Relaxed structures from a DFT study of interstitial H in amorphous Ga-Zn oxide (Ga:Zn = 1:2)

They can include metastable forms and reference structures, such as a clean host or a free molecule. Learned potentials proposed many of the starting structures, and made any amorphous part.

A periodic cell (Ga24HO84Zn48, charge +1), relaxed in r2SCAN:
157
Lattice="12.5606 0 0 0 12.5606 0 0 0 12.5606" pbc="T T T"
Zn 10.848 9.16 0.045
O 4.499 5.792 0.19
Zn 5.225 0.206 0.257
O 1.665 6.09 0.283
Zn 7.904 7.345 0.275
Zn 3.865 10.12 0.367
O 12.272 3.807 0.634
O 1.976 10.681 0.641
Ga 5.964 4.845 0.745
Ga 8.148 11.695 0.878
O 6.885 0.437 1.133
O 0.291 0.497 1.085
O 9.46 8.184 1.099
O 3.742 0.903 1.234
Ga 3.619 2.697 1.426
Ga 11.378 11.931 1.405
O 3.902 8.074 1.468
Zn 0.809 9.335 1.522
Zn 2.195 12.355 1.643
O 6.923 6.157 1.672
O 11.523 10.058 1.697
O 7.329 10.254 1.692
Zn 0.289 2.285 1.819
O 9.611 12.368 1.805
O 5.225 3.601 1.924
Zn 2.516 6.657 1.89
Zn 5.732 7.724 2.003
Zn 11.459 4.587 2.24
O 4.28 10.764 2.252
Zn 10.293 7.129 2.401
O 2.107 3.01 2.461
Zn 8.398 9.176 2.825
O 11.316 2.748 2.917
O 1.52 8.215 2.897
Ga 5.96 10.502 2.886
Zn 6.813 0.793 2.992
Zn 3.178 9.251 3.03
O 9.435 4.818 3.116
O 11.717 6.253 3.241
Zn 9.281 2.905 3.393
Zn 7.857 5.953 3.429
O 3.034 5.52 3.475
O 11.726 11.918 3.526
O 7.347 2.486 3.572
O 6.113 8.776 3.608
Zn 10.983 10.07 3.566
O 2.17 12.285 3.588
Ga 5.886 3.586 3.723
O 8.886 7.592 3.771
Zn 9.763 12.389 3.841
Ga 2.736 3.725 4.057
O 6.36 11.847 4.096
H 3.508 6.052 4.154
O 9.081 10.557 4.151
Zn 0.353 7.499 4.279
Zn 3.804 11.744 4.433
O 4.374 2.901 4.491
O 6.45 5.168 4.493
Ga 0.674 12.141 4.585
Zn 10.399 5.471 4.738
O 9.702 1.492 4.755
Zn 11.669 2.355 4.755
O 3.541 9.803 4.846
O 11.469 8.88 4.963
Zn 5.088 8.711 5.339
O 1.627 3.54 5.45
Zn 9.473 8.369 5.495
Zn 7.491 10.967 5.54
O 0.266 1.08 5.58
O 11.342 4.04 5.62
O 4.349 6.909 5.613
O 1.012 10.778 5.879
Zn 8.291 1.535 5.963
O 0.881 6.805 5.968
Zn 0.506 4.915 6.123
Ga 5.822 5.938 6.078
O 4.327 12.497 6.106
Zn 4.856 1.817 6.151
O 9.983 6.631 6.218
Ga 12.023 9.946 6.387
Zn 2.468 9.706 6.461
Zn 1.766 1.939 6.631
O 6.699 2.208 6.63
O 5.901 10.042 6.595
O 11.036 11.499 6.641
Zn 2.698 6.853 6.735
O 8.672 9.6 6.787
O 7.103 7.029 6.91
O 8.22 12.342 6.982
O 8.665 4.324 7.105
Zn 11.706 0.682 7.252
O 5.432 4.585 7.296
O 3.464 2.338 7.397
Zn 10.589 3.86 7.407
Ga 4.943 11.435 7.447
Zn 11.497 6.96 7.514
Ga 9.476 11.104 7.519
Ga 8.629 6.128 7.588
O 2.994 8.496 7.738
Ga 7.048 3.68 7.802
Zn 7.086 8.948 7.771
O 11.889 8.863 7.853
O 10.486 2.022 8.016
O 12.185 5.127 7.979
O 2.548 5.269 7.972
Ga 3.839 3.966 8.085
O 0.844 1.01 8.172
Zn 7.489 0.721 8.672
O 9.889 6.754 8.773
O 3.578 11.451 8.847
O 6.121 11.936 8.823
Ga 1.065 5.334 9.127
O 7.324 5.363 9.138
Zn 1.737 12.082 9.146
O 10.196 10.911 9.217
O 7.263 2.582 9.267
Ga 11.621 9.689 9.487
Zn 6.251 6.894 9.605
Zn 2.991 8.001 9.562
O 6.776 8.714 9.605
Zn 0.65 2.206 9.657
Ga 10.003 2.053 9.816
O 4.189 3.526 9.86
O 0.62 10.593 9.896
O 1.295 6.961 9.971
O 8.909 0.631 10.131
Ga 4.829 11.95 10.143
O 4.438 6.724 10.272
O 1.015 3.971 10.372
O 9.655 3.741 10.513
Ga 10.145 6.923 10.55
Zn 5.893 2.674 10.577
O 1.724 0.768 10.746
Ga 8.088 4.671 10.692
O 10.658 8.705 10.731
O 11.601 1.95 10.783
Ga 9.658 11.677 10.825
Zn 3.157 2.003 10.932
O 4.896 1.054 11
Zn 3.964 4.945 11.098
O 11.534 5.987 11.346
Zn 6.742 9.733 11.251
Zn 11.404 3.981 11.437
O 8.644 6.297 11.432
O 3.238 8.854 11.372
Zn 1.497 9.891 11.435
Zn 0.018 0.428 11.646
Ga 0.54 6.932 11.677
O 5.187 11.026 11.716
O 6.709 4.037 11.807
O 8.312 10.878 11.786
O 11.116 11.674 11.989
Ga 4.437 7.551 12.06
O 3.136 3.357 12.332
Zn 1.429 4.239 12.412
O 0.256 8.6 12.351
O 6.173 8.229 12.462

A periodic cell (Ga24HO84Zn48, charge +1), relaxed in HSE06:
157
Lattice="12.5606 0 0 0 12.5606 0 0 0 12.5606" pbc="T T T"
Zn 10.85 9.114 0.064
Zn 5.221 0.209 0.246
O 4.503 5.803 0.177
O 1.654 6.084 0.289
Zn 7.903 7.334 0.276
Zn 3.869 10.108 0.374
O 12.279 3.801 0.638
O 1.984 10.676 0.646
Ga 5.952 4.847 0.744
Ga 8.141 11.692 0.872
O 6.884 0.432 1.117
O 0.282 0.491 1.093
O 9.458 8.162 1.119
O 3.735 0.911 1.218
Ga 3.61 2.7 1.425
Ga 11.37 11.92 1.384
O 3.903 8.088 1.453
Zn 0.805 9.337 1.516
O 6.909 6.158 1.67
O 11.521 10.059 1.694
O 7.328 10.256 1.691
Zn 2.198 12.351 1.651
Zn 0.277 2.277 1.824
O 9.61 12.361 1.789
O 5.205 3.616 1.921
Zn 2.519 6.67 1.883
Zn 5.73 7.741 1.986
Zn 11.501 4.59 2.252
O 4.291 10.776 2.266
Zn 10.236 7.065 2.434
O 2.105 3.003 2.464
Zn 8.419 9.187 2.813
O 11.306 2.761 2.918
O 1.528 8.225 2.892
Ga 5.971 10.513 2.893
Zn 6.818 0.808 2.971
Zn 3.189 9.255 3.03
O 9.43 4.855 3.118
O 11.721 6.248 3.246
Zn 9.269 2.928 3.361
Zn 7.827 5.959 3.437
O 7.339 2.514 3.512
O 3.035 5.518 3.471
O 11.728 11.918 3.526
O 6.094 8.786 3.599
Zn 10.999 10.078 3.572
O 2.154 12.285 3.597
Ga 5.877 3.593 3.715
O 8.856 7.598 3.784
Zn 9.774 12.39 3.817
Ga 2.735 3.725 4.052
H 3.51 6.042 4.147
O 9.099 10.553 4.143
O 6.41 11.856 4.083
Zn 0.358 7.497 4.269
Zn 3.778 11.737 4.444
O 4.371 2.901 4.476
O 6.438 5.162 4.504
Ga 0.662 12.145 4.594
O 9.675 1.498 4.724
Zn 11.633 2.35 4.758
Zn 10.402 5.468 4.752
O 3.535 9.8 4.851
O 11.475 8.884 4.969
Zn 5.085 8.712 5.335
O 1.633 3.545 5.446
Zn 9.479 8.37 5.493
Zn 7.502 10.966 5.541
O 0.252 1.085 5.579
O 11.343 4.038 5.627
O 4.361 6.906 5.618
O 0.902 6.798 5.948
O 1.001 10.779 5.883
Zn 8.3 1.517 5.974
Zn 4.861 1.823 6.143
Zn 0.508 4.917 6.119
Ga 5.822 5.932 6.088
O 4.353 12.495 6.096
O 9.974 6.633 6.228
Ga 12.019 9.945 6.395
Zn 2.456 9.698 6.456
Zn 1.763 1.952 6.629
O 6.707 2.233 6.59
O 5.899 10.047 6.595
Zn 2.706 6.845 6.735
O 11.042 11.495 6.668
O 8.675 9.608 6.785
O 7.098 7.018 6.931
O 8.234 12.342 6.997
O 8.669 4.326 7.121
Zn 11.718 0.683 7.263
O 5.441 4.584 7.308
O 3.471 2.349 7.384
Zn 10.595 3.865 7.415
Ga 4.95 11.441 7.446
Zn 11.483 6.961 7.527
Ga 9.481 11.097 7.529
Ga 8.625 6.123 7.599
O 2.982 8.492 7.734
Ga 7.054 3.669 7.793
Zn 7.085 8.952 7.764
O 11.883 8.866 7.861
O 10.503 2.032 8.036
O 12.196 5.137 7.979
O 2.558 5.262 7.978
Ga 3.848 3.962 8.088
O 0.854 1.02 8.171
Zn 7.499 0.699 8.696
O 9.886 6.739 8.783
O 3.582 11.465 8.837
O 6.118 11.929 8.826
Ga 1.073 5.333 9.124
O 7.252 2.564 9.248
O 7.327 5.355 9.152
O 10.188 10.895 9.227
Zn 1.735 12.087 9.156
Ga 11.622 9.688 9.496
Zn 6.255 6.895 9.591
Zn 2.991 7.989 9.556
O 6.785 8.713 9.598
Zn 0.643 2.208 9.663
Ga 10.003 2.057 9.827
O 4.196 3.526 9.859
O 0.621 10.586 9.901
O 1.297 6.951 9.977
O 8.926 0.627 10.133
Ga 4.825 11.95 10.138
O 4.446 6.725 10.265
O 1.035 3.974 10.363
O 9.634 3.726 10.543
Zn 5.897 2.678 10.569
Ga 10.149 6.919 10.552
O 1.718 0.783 10.745
Ga 8.084 4.677 10.706
O 10.666 8.695 10.737
O 11.598 1.966 10.79
Ga 9.661 11.671 10.83
Zn 3.166 2.002 10.947
O 4.899 1.05 10.99
Zn 3.968 4.95 11.089
Zn 6.738 9.736 11.24
O 11.535 5.984 11.348
O 8.654 6.294 11.438
O 3.241 8.849 11.365
Zn 1.499 9.877 11.442
Zn 11.382 3.979 11.46
Zn 0.015 0.452 11.658
Ga 0.542 6.922 11.676
O 5.175 11.026 11.708
O 6.707 4.04 11.814
O 8.311 10.883 11.783
Ga 4.446 7.553 12.043
O 11.117 11.691 11.982
O 3.137 3.362 12.335
Zn 1.426 4.239 12.399
O 0.257 8.585 12.352
O 6.175 8.229 12.453

A periodic cell (Ga24O84Zn48), relaxed in r2SCAN:
156
Lattice="12.5606 0 0 0 12.5606 0 0 0 12.5606" pbc="T T T"
Zn 10.944 9.105 0.036
Zn 5.339 0.268 0.228
O 4.526 5.789 0.25
Zn 3.876 10.214 0.213
Zn 7.94 7.392 0.367
O 2 10.792 0.433
O 12.222 3.806 0.667
Ga 5.998 4.821 0.781
Ga 8.229 11.644 0.955
O 6.985 0.424 1.138
O 0.32 0.476 1.136
O 9.564 8.157 1.055
O 3.88 0.845 1.323
Zn 1.045 9.321 1.3
Ga 3.617 2.626 1.485
Ga 11.427 11.865 1.455
Zn 2.937 6.136 1.566
O 3.797 7.922 1.553
O 11.706 10.02 1.574
O 6.923 6.162 1.701
Zn 2.258 12.329 1.655
O 7.366 10.236 1.764
Zn 0.286 2.261 1.879
O 9.679 12.237 1.923
O 5.183 3.636 1.975
Zn 5.679 7.706 2.05
O 4.228 10.602 2.08
Zn 11.344 4.545 2.284
O 2.1 2.828 2.518
Zn 10.379 7.291 2.478
Ga 5.876 10.492 2.801
O 11.283 2.691 2.921
Zn 6.683 0.794 2.971
Zn 3.135 9.182 3.026
O 1.226 8.67 3.086
Zn 8.284 9.271 3.145
O 9.422 4.735 3.184
O 11.738 6.222 3.209
O 2.417 5.545 3.284
Zn 9.251 2.806 3.435
Zn 7.898 5.94 3.433
Zn 12.035 9.683 3.466
O 7.29 2.454 3.578
O 6.106 8.803 3.613
O 11.835 11.719 3.562
O 2.244 12.259 3.599
Ga 5.866 3.604 3.791
O 8.897 7.596 3.79
Zn 0.991 6.847 3.879
Ga 2.619 3.839 4.015
O 5.963 11.902 4.019
Zn 9.91 12.103 4.003
O 8.675 10.693 4.422
O 4.292 3.05 4.533
O 6.494 5.175 4.53
Zn 3.898 11.794 4.465
Ga 0.748 12.153 4.602
Zn 10.414 5.529 4.748
O 9.706 1.367 4.754
Zn 11.62 2.332 4.772
O 3.557 9.831 4.81
O 11.254 9.015 5.016
Zn 5.088 8.751 5.358
O 1.59 3.546 5.464
Zn 9.445 8.446 5.542
O 0.269 1.082 5.567
O 11.31 4.037 5.606
Zn 7.234 11.121 5.597
O 4.427 6.981 5.683
O 0.99 6.771 5.802
Zn 8.259 1.49 5.919
O 0.977 10.789 5.91
Zn 0.469 4.944 6.092
Ga 5.838 5.953 6.099
O 4.255 0.001 6.199
Zn 4.794 1.891 6.169
O 9.947 6.649 6.24
Zn 2.422 9.667 6.381
Ga 11.942 10 6.375
O 6.678 2.266 6.514
Zn 1.765 1.986 6.638
Zn 2.735 6.859 6.649
O 5.86 10.104 6.643
O 10.966 11.56 6.666
O 7.087 7.039 6.987
O 8.722 9.499 7.014
O 8.147 12.366 7.039
O 8.654 4.339 7.139
Zn 11.687 0.704 7.245
O 5.437 4.596 7.324
Zn 10.574 3.884 7.398
O 3.449 2.375 7.481
Zn 11.434 7.014 7.53
Ga 9.411 11.104 7.529
Ga 4.864 11.47 7.51
Ga 8.62 6.146 7.613
O 3.003 8.519 7.695
Ga 7.039 3.66 7.768
O 11.878 8.891 7.84
Zn 7.061 8.969 7.829
O 12.166 5.18 7.933
O 2.58 5.311 7.941
O 10.509 2.063 8.057
Ga 3.848 4.011 8.14
O 0.825 1.041 8.154
Zn 7.484 0.712 8.733
O 9.88 6.73 8.819
O 6.092 11.954 8.845
O 3.541 11.484 8.924
Ga 1.074 5.349 9.037
Zn 1.703 12.132 9.142
O 7.177 2.564 9.232
O 7.304 5.363 9.184
O 10.173 10.956 9.238
Zn 3.028 7.982 9.499
Ga 11.586 9.724 9.455
Zn 0.611 2.23 9.635
Zn 6.208 6.872 9.593
O 6.668 8.713 9.652
Ga 10.003 2.07 9.842
O 1.262 7.017 9.807
O 0.585 10.638 9.838
O 4.14 3.637 9.945
O 8.9 0.662 10.179
Ga 4.824 12.021 10.165
O 1.095 3.981 10.283
O 4.405 6.713 10.311
Zn 5.849 2.794 10.573
O 9.605 3.742 10.552
Ga 10.154 6.937 10.587
O 1.701 0.827 10.742
Ga 8.077 4.728 10.736
O 10.7 8.71 10.728
O 11.6 2.014 10.82
Zn 3.146 2.055 10.904
Ga 9.665 11.701 10.862
O 4.894 1.123 11.014
Zn 3.631 5.037 11.195
O 11.565 5.967 11.326
O 3.293 8.879 11.341
Zn 6.769 9.744 11.279
Zn 1.532 9.879 11.279
Zn 11.3 3.992 11.507
O 8.655 6.331 11.487
Ga 0.616 6.867 11.532
Zn 0.032 0.467 11.7
O 5.268 11.089 11.694
O 8.339 10.87 11.827
O 6.748 4.027 11.862
O 11.123 11.744 12.005
Ga 4.471 7.575 12.053
Zn 1.316 4.081 12.345
O 0.391 8.511 12.25
O 3.079 3.298 12.413
O 1.942 5.932 12.407
O 6.162 8.255 12.539

A periodic cell (Ga24O84Zn48), relaxed in HSE06:
156
Lattice="12.5606 0 0 0 12.5606 0 0 0 12.5606" pbc="T T T"
Zn 10.945 9.074 0.042
Zn 5.335 0.265 0.221
O 4.53 5.794 0.238
Zn 3.87 10.203 0.21
Zn 7.944 7.373 0.361
O 1.999 10.787 0.438
O 12.228 3.805 0.669
Ga 5.989 4.823 0.78
O 9.574 8.12 1.043
Ga 8.224 11.641 0.955
O 6.981 0.417 1.133
O 0.311 0.473 1.141
O 3.877 0.854 1.313
Zn 1.028 9.322 1.294
Ga 11.423 11.855 1.438
Ga 3.609 2.629 1.484
O 3.8 7.928 1.542
Zn 2.943 6.145 1.556
O 11.698 10.017 1.576
O 6.914 6.161 1.698
Zn 2.264 12.326 1.661
O 7.363 10.241 1.77
Zn 0.278 2.259 1.88
O 9.681 12.237 1.906
O 5.167 3.649 1.97
Zn 5.681 7.723 2.031
O 4.229 10.605 2.072
Zn 11.347 4.546 2.284
O 2.1 2.825 2.519
Zn 10.355 7.285 2.502
Ga 5.872 10.508 2.796
O 11.275 2.698 2.918
Zn 6.669 0.807 2.957
Zn 3.139 9.191 3.021
O 1.234 8.674 3.078
O 9.419 4.748 3.186
O 11.736 6.22 3.207
Zn 8.257 9.289 3.182
O 2.423 5.538 3.269
Zn 9.235 2.815 3.418
Zn 7.889 5.942 3.43
O 7.273 2.471 3.547
Zn 12.066 9.699 3.477
O 6.098 8.819 3.603
O 11.837 11.721 3.561
O 2.239 12.259 3.607
Ga 5.858 3.617 3.782
O 8.879 7.605 3.797
Zn 0.995 6.841 3.867
Ga 2.619 3.84 4.008
O 5.953 11.915 4.005
Zn 9.908 12.116 3.978
O 8.658 10.729 4.419
O 4.293 3.055 4.52
O 6.486 5.178 4.53
Zn 3.896 11.796 4.474
Ga 0.742 12.161 4.604
O 9.692 1.379 4.742
Zn 11.6 2.331 4.768
Zn 10.425 5.519 4.751
O 3.558 9.832 4.809
O 11.244 9.036 5.014
Zn 5.086 8.758 5.354
O 1.6 3.546 5.456
O 0.26 1.086 5.564
O 11.319 4.035 5.613
Zn 9.457 8.43 5.554
Zn 7.23 11.13 5.609
O 4.446 6.986 5.697
O 1.008 6.76 5.786
Zn 8.276 1.483 5.945
O 0.962 10.782 5.894
Zn 0.482 4.94 6.096
Ga 5.846 5.95 6.105
O 4.273 0.006 6.202
Zn 4.806 1.901 6.165
O 9.951 6.638 6.246
Zn 2.41 9.661 6.366
Ga 11.932 10.003 6.379
O 6.691 2.275 6.511
Zn 1.771 1.994 6.635
O 5.856 10.112 6.649
Zn 2.745 6.854 6.65
O 10.975 11.559 6.707
O 7.095 7.028 6.998
O 8.719 9.508 7.005
O 8.156 12.366 7.056
O 8.659 4.337 7.156
Zn 11.703 0.708 7.254
O 5.448 4.596 7.328
Zn 10.582 3.887 7.401
O 3.461 2.389 7.47
Zn 11.432 7.008 7.543
Ga 9.413 11.1 7.54
Ga 4.866 11.479 7.515
Ga 8.623 6.138 7.619
O 2.983 8.52 7.689
Ga 7.044 3.656 7.773
O 11.869 8.892 7.84
Zn 7.063 8.971 7.824
O 12.183 5.181 7.935
O 2.592 5.307 7.945
O 10.527 2.071 8.073
Ga 3.86 4.011 8.144
O 0.842 1.048 8.15
Zn 7.486 0.704 8.755
O 9.883 6.705 8.825
O 6.087 11.957 8.85
O 3.545 11.493 8.92
Ga 1.087 5.344 9.035
O 7.171 2.558 9.232
O 7.302 5.352 9.196
Zn 1.701 12.133 9.15
O 10.155 10.93 9.252
Zn 3.028 7.974 9.492
Ga 11.584 9.719 9.456
Zn 0.609 2.227 9.64
Zn 6.213 6.872 9.587
O 6.683 8.709 9.647
O 1.265 7.006 9.809
O 0.582 10.627 9.837
Ga 10.01 2.069 9.851
O 4.147 3.639 9.945
O 8.918 0.657 10.176
Ga 4.819 12.022 10.163
O 1.121 3.979 10.272
O 4.411 6.717 10.307
Zn 5.85 2.794 10.575
O 9.589 3.722 10.58
Ga 10.159 6.926 10.588
O 1.697 0.834 10.741
Ga 8.073 4.72 10.743
O 10.711 8.691 10.724
O 11.603 2.022 10.825
Zn 3.151 2.055 10.915
Ga 9.666 11.695 10.867
O 4.893 1.119 11.009
Zn 3.63 5.041 11.188
O 11.569 5.958 11.324
O 3.291 8.873 11.337
Zn 6.765 9.746 11.272
Zn 1.524 9.871 11.287
Zn 11.276 3.987 11.533
O 8.661 6.318 11.481
Ga 0.616 6.86 11.527
Zn 0.028 0.483 11.71
O 5.255 11.088 11.687
O 8.336 10.878 11.829
O 6.749 4.025 11.874
Ga 4.474 7.574 12.042
O 11.122 11.751 12.001
Zn 1.312 4.088 12.329
O 0.388 8.496 12.25
O 3.075 3.299 12.416
O 1.94 5.932 12.403
O 6.163 8.25 12.53

A periodic cell (Ga24O84Zn48), relaxed in r2SCAN:
156
Lattice="12.5606 0 0 0 12.5606 0 0 0 12.5606" pbc="T T T"
Zn 10.874 9.138 0.049
O 1.838 6.064 0.076
Zn 5.264 0.186 0.238
O 4.568 5.772 0.194
Zn 7.963 7.331 0.309
Zn 3.861 10.111 0.312
O 12.282 3.794 0.634
O 1.97 10.687 0.606
Ga 6.011 4.813 0.757
Ga 8.182 11.693 0.882
O 6.915 0.434 1.129
O 0.323 0.479 1.075
O 9.512 8.176 1.131
O 3.814 0.865 1.268
O 3.966 8.029 1.412
Ga 11.409 11.923 1.401
Ga 3.635 2.656 1.462
Zn 0.821 9.332 1.521
Zn 2.235 12.334 1.642
O 6.966 6.133 1.687
O 11.534 10.053 1.697
O 7.362 10.252 1.688
Zn 0.315 2.261 1.831
Zn 2.64 6.554 1.776
O 9.646 12.382 1.782
O 5.224 3.608 1.952
Zn 5.771 7.695 2.002
Zn 11.422 4.537 2.236
O 4.287 10.702 2.167
O 2.115 2.871 2.482
Zn 10.4 7.211 2.474
O 1.59 8.203 2.81
Ga 5.954 10.492 2.833
O 11.326 2.698 2.915
Zn 8.383 9.18 2.888
Zn 6.747 0.805 2.978
Zn 3.203 9.22 3.002
O 9.456 4.78 3.146
O 11.77 6.185 3.22
O 2.446 5.576 3.423
Zn 7.904 5.941 3.445
Zn 9.271 2.896 3.455
O 11.741 11.914 3.51
O 7.308 2.473 3.609
O 6.155 8.782 3.588
Zn 10.997 10.066 3.576
O 2.212 12.236 3.582
Ga 5.866 3.615 3.765
O 8.915 7.587 3.787
Zn 9.786 12.418 3.818
Ga 2.631 3.846 4.01
Zn 0.944 6.84 4.039
O 8.998 10.649 4.142
O 6.212 11.859 4.064
Zn 3.881 11.764 4.427
O 4.306 3.039 4.516
O 6.488 5.183 4.521
Ga 0.704 12.111 4.566
Zn 11.745 2.361 4.747
Zn 10.477 5.489 4.733
O 9.703 1.495 4.776
O 3.585 9.82 4.807
O 11.313 8.929 5.009
Zn 5.123 8.734 5.33
O 1.577 3.47 5.433
Zn 9.479 8.343 5.545
Zn 7.48 10.985 5.512
O 0.286 1.038 5.572
O 11.349 4.019 5.625
O 4.434 6.993 5.753
O 1.006 10.746 5.849
Zn 8.256 1.534 5.942
O 0.908 6.747 5.955
Zn 4.814 1.883 6.132
Ga 5.854 5.951 6.108
O 4.301 12.549 6.124
Zn 0.534 4.858 6.183
O 9.999 6.59 6.233
Zn 2.475 9.676 6.391
Ga 12.01 9.927 6.365
Zn 1.794 1.915 6.623
O 6.673 2.23 6.604
O 5.917 10.09 6.581
Zn 2.729 6.849 6.71
O 11.051 11.501 6.669
O 8.662 9.601 6.798
O 7.152 7.023 6.95
O 8.22 12.353 6.978
O 8.671 4.304 7.135
Zn 11.727 0.672 7.243
O 5.451 4.596 7.331
O 3.466 2.353 7.443
Zn 10.59 3.84 7.4
Ga 4.947 11.472 7.437
Zn 11.54 6.955 7.476
Ga 9.476 11.104 7.506
Ga 8.664 6.11 7.611
O 2.948 8.514 7.726
Ga 7.051 3.666 7.81
O 11.909 8.851 7.847
Zn 7.081 8.956 7.766
O 10.522 2.012 8.029
O 12.188 5.107 7.993
O 2.562 5.266 7.973
Ga 3.858 3.979 8.12
O 0.865 0.998 8.166
Zn 7.517 0.709 8.683
O 9.928 6.742 8.781
O 3.595 11.461 8.846
O 6.136 11.94 8.816
Ga 1.079 5.334 9.119
Zn 1.751 12.069 9.138
O 7.342 5.352 9.177
O 10.186 10.887 9.213
O 7.258 2.559 9.264
Zn 3.004 8.006 9.539
Ga 11.627 9.678 9.469
Zn 0.68 2.199 9.645
Zn 6.247 6.878 9.599
O 6.753 8.707 9.594
Ga 10.039 2.04 9.821
O 4.201 3.552 9.902
O 1.272 6.997 9.898
O 0.618 10.596 9.89
O 8.937 0.625 10.139
Ga 4.849 11.954 10.135
O 4.43 6.715 10.273
O 1.057 3.961 10.358
O 9.68 3.725 10.516
Zn 5.906 2.696 10.592
Ga 10.186 6.91 10.553
O 1.754 0.762 10.739
Ga 8.123 4.669 10.719
O 10.68 8.697 10.734
O 11.637 1.944 10.786
Ga 9.682 11.662 10.823
Zn 3.18 2.004 10.933
O 4.919 1.056 10.998
Zn 3.873 4.963 11.149
Zn 6.772 9.718 11.246
O 11.58 5.971 11.338
Zn 11.427 3.971 11.432
O 3.259 8.854 11.35
Zn 1.496 9.877 11.419
O 8.703 6.28 11.463
Zn 0.053 0.411 11.642
Ga 0.587 6.927 11.626
O 5.218 11.02 11.695
O 6.78 3.99 11.846
O 8.331 10.876 11.785
O 11.144 11.665 11.978
Ga 4.48 7.545 12.053
O 0.28 8.569 12.348
O 3.142 3.322 12.368
Zn 1.427 4.2 12.419
O 6.235 8.2 12.438

A periodic cell (Ga24HO84Zn48, charge -1), relaxed in r2SCAN:
157
Lattice="12.5606 0 0 0 12.5606 0 0 0 12.5606" pbc="T T T"
Zn 10.945 9.147 0.028
O 4.576 5.931 0.18
Zn 5.26 0.082 0.267
Zn 7.959 7.403 0.338
Zn 3.892 10.002 0.316
O 2.017 10.648 0.47
O 12.3 3.762 0.681
O 3.524 0.79 0.797
Ga 6 4.889 0.766
Ga 8.175 11.701 0.989
O 0.279 0.436 1.145
O 9.557 8.196 1.053
O 6.863 0.405 1.191
Zn 1.024 9.216 1.343
Zn 2.987 6.25 1.537
Ga 11.393 11.844 1.499
O 11.697 10.002 1.609
Zn 2.175 12.218 1.637
Ga 3.764 2.458 1.67
O 6.933 6.234 1.688
O 3.767 8.04 1.712
O 7.373 10.239 1.764
Zn 0.344 2.223 1.922
O 9.65 12.26 1.938
O 5.194 3.809 2.026
Zn 5.655 7.75 2.022
O 4.282 10.728 2.097
Zn 11.37 4.514 2.273
Zn 10.407 7.29 2.432
O 2.169 2.76 2.582
H 4.704 1.489 2.838
Ga 5.918 10.516 2.845
O 11.303 2.669 2.918
Zn 6.307 0.958 2.961
Zn 3.13 9.256 3.112
Zn 8.334 9.26 3.085
O 9.429 4.73 3.15
O 2.385 5.567 3.219
O 11.742 6.213 3.178
O 1.213 8.7 3.159
Zn 9.229 2.807 3.433
Zn 7.927 5.978 3.398
Zn 12.03 9.698 3.506
O 6.125 8.811 3.621
O 11.82 11.732 3.584
O 2.24 12.237 3.58
O 7.269 2.472 3.687
Ga 5.888 3.704 3.809
O 8.952 7.605 3.777
Zn 0.988 6.846 3.872
Ga 2.631 3.899 4.014
Zn 9.876 12.116 4.021
O 6.025 11.885 4.088
O 8.744 10.616 4.444
Zn 3.935 11.855 4.453
O 6.567 5.255 4.563
Ga 0.75 12.172 4.609
O 4.321 3.311 4.669
Zn 10.396 5.553 4.729
O 9.695 1.378 4.756
Zn 11.613 2.343 4.778
O 3.586 9.9 4.86
O 11.288 9.019 5.064
O 1.553 3.546 5.423
Zn 5.108 8.775 5.359
Zn 9.451 8.517 5.524
O 0.273 1.099 5.579
O 11.285 4.058 5.588
Zn 7.269 11.154 5.57
O 4.434 7.01 5.706
Zn 8.19 1.548 5.848
O 0.97 6.762 5.795
O 0.986 10.825 5.931
Zn 0.458 4.935 6.093
Ga 5.841 5.971 6.118
O 4.266 0.087 6.181
Zn 4.794 1.997 6.18
O 9.93 6.686 6.226
Zn 2.433 9.711 6.406
Ga 11.96 10.022 6.413
Zn 1.776 2.018 6.644
Zn 2.717 6.854 6.636
O 5.874 10.136 6.641
O 6.674 2.246 6.655
O 10.992 11.58 6.713
O 8.746 9.518 7.048
O 8.159 12.387 7.01
O 8.659 4.347 7.109
O 7.043 7.043 7.13
Zn 11.72 0.727 7.275
Zn 10.569 3.884 7.388
O 5.456 4.632 7.354
O 3.439 2.434 7.485
Zn 11.45 7.022 7.505
Ga 9.415 11.142 7.545
Ga 4.885 11.532 7.469
Ga 8.654 6.152 7.61
O 2.953 8.509 7.681
Ga 7.061 3.704 7.851
O 12.155 5.172 7.927
O 2.541 5.304 7.934
O 11.9 8.89 7.859
Zn 7.072 9.074 7.861
O 10.536 2.079 8.062
O 0.869 1.037 8.174
Ga 3.859 4.051 8.184
Zn 7.459 0.777 8.686
O 9.915 6.729 8.819
O 6.112 11.96 8.828
O 3.555 11.478 8.876
Ga 1.052 5.308 9.053
Zn 1.714 12.092 9.139
O 7.386 5.315 9.181
O 7.193 2.596 9.316
Zn 6.244 6.844 9.314
O 10.164 10.936 9.259
Zn 2.98 7.926 9.46
Ga 11.58 9.705 9.476
Zn 0.721 2.194 9.699
O 6.671 8.702 9.659
Ga 10.029 2.068 9.846
O 1.237 6.983 9.818
O 0.598 10.593 9.863
O 4.197 3.743 9.951
O 8.913 0.66 10.134
O 4.467 6.686 10.105
Ga 4.832 11.986 10.145
O 0.998 3.982 10.353
Zn 5.76 2.781 10.583
O 9.66 3.732 10.584
Ga 10.167 6.902 10.597
O 10.693 8.686 10.74
O 1.641 0.718 10.78
O 11.622 1.946 10.816
Ga 8.095 4.673 10.763
Ga 9.632 11.706 10.863
O 4.921 1.064 11.008
Zn 3.638 4.989 11.245
O 3.308 8.773 11.327
Zn 1.547 9.822 11.303
Zn 6.786 9.778 11.252
O 11.564 5.948 11.373
Zn 3.102 1.632 11.538
Zn 11.443 3.952 11.46
O 8.665 6.302 11.492
Ga 0.626 6.815 11.554
Zn 12.522 0.388 11.704
Ga 4.669 7.556 11.744
O 5.189 10.992 11.668
O 8.279 10.944 11.841
O 6.74 4.03 11.885
O 11.075 11.656 12.031
O 0.384 8.459 12.273
O 1.978 5.899 12.409
Zn 1.449 4.021 12.484
O 6.185 8.297 12.516
O 3.232 3.305 12.553
